Relaxed crystal structures

Pd(CN)2 (Fdd2), relaxed in r2SCAN+rVV10:
{"group": "Fdd2", "cell": {"a": 13.136, "b": 7.144, "c": 7.251}, "sites": [["Pd", "8a", 0, 0, 0], ["C", "16b", -0.0013, 0.1869, 0.1908], ["N", "16b", -0.0024, 0.3004, 0.3044]]}

CrF4 (Fdd2), relaxed in r2SCAN+rVV10:
{"group": "Fdd2", "cell": {"a": 18.767, "b": 9.092, "c": 2.935}, "sites": [["Cr", "8a", 0, 0, 0], ["F", "16b", 0.0851, 0.0731, 0.0014], ["F", "16b", -0.0243, 0.1237, 0.4993]]}

MnF4 (Fdd2), relaxed in r2SCAN+rVV10:
{"group": "Fdd2", "cell": {"a": 18.711, "b": 9.17, "c": 2.875}, "sites": [["Mn", "8a", 0, 0, 0], ["F", "16b", 0.0817, 0.0891, 0.0023], ["F", "16b", -0.0295, 0.1165, 0.4991]]}

Li2CN2 (Fdd2), relaxed in r2SCAN+rVV10:
{"group": "Fdd2", "cell": {"a": 12.341, "b": 9.827, "c": 3.323}, "sites": [["C", "8a", 0, 0, 0], ["N", "16b", 0.0333, 0.1178, -0.0026], ["Li", "16b", 0.06, 0.3177, 0.0123]]}

Na2CN2 (Fdd2), relaxed in r2SCAN+rVV10:
{"group": "Fdd2", "cell": {"a": 14.23, "b": 10.672, "c": 3.736}, "sites": [["C", "8a", 0, 0, 0], ["N", "16b", 0.031, 0.108, -0.0003], ["Na", "16b", 0.0661, 0.3243, -0.0032]]}

Mg2C3 (Fdd2), relaxed in r2SCAN+rVV10:
{"group": "Fdd2", "cell": {"a": 13.199, "b": 10.394, "c": 3.543}, "sites": [["C", "8a", 0, 0, 0], ["C", "16b", 0.0356, 0.1191, -0.0005], ["Mg", "16b", 0.0612, 0.3279, 0.0082]]}

K2PdC2 (Fddd), relaxed in r2SCAN+rVV10:
{"group": "Fddd", "origin": 2, "cell": {"a": 5.235, "b": 10.603, "c": 16.952}, "sites": [["K", "16g", 0.125, 0.125, 0.4526], ["Pd", "8a", 0.125, 0.125, 0.125], ["C", "16e", 0.5045, 0.125, 0.125]]}

Na2PdC2 (Fddd), relaxed in r2SCAN+rVV10:
{"group": "Fddd", "origin": 2, "cell": {"a": 5.226, "b": 9.472, "c": 14.363}, "sites": [["Na", "16g", 0.125, 0.125, 0.4481], ["Pd", "8a", 0.125, 0.125, 0.125], ["C", "16e", 0.5042, 0.125, 0.125]]}
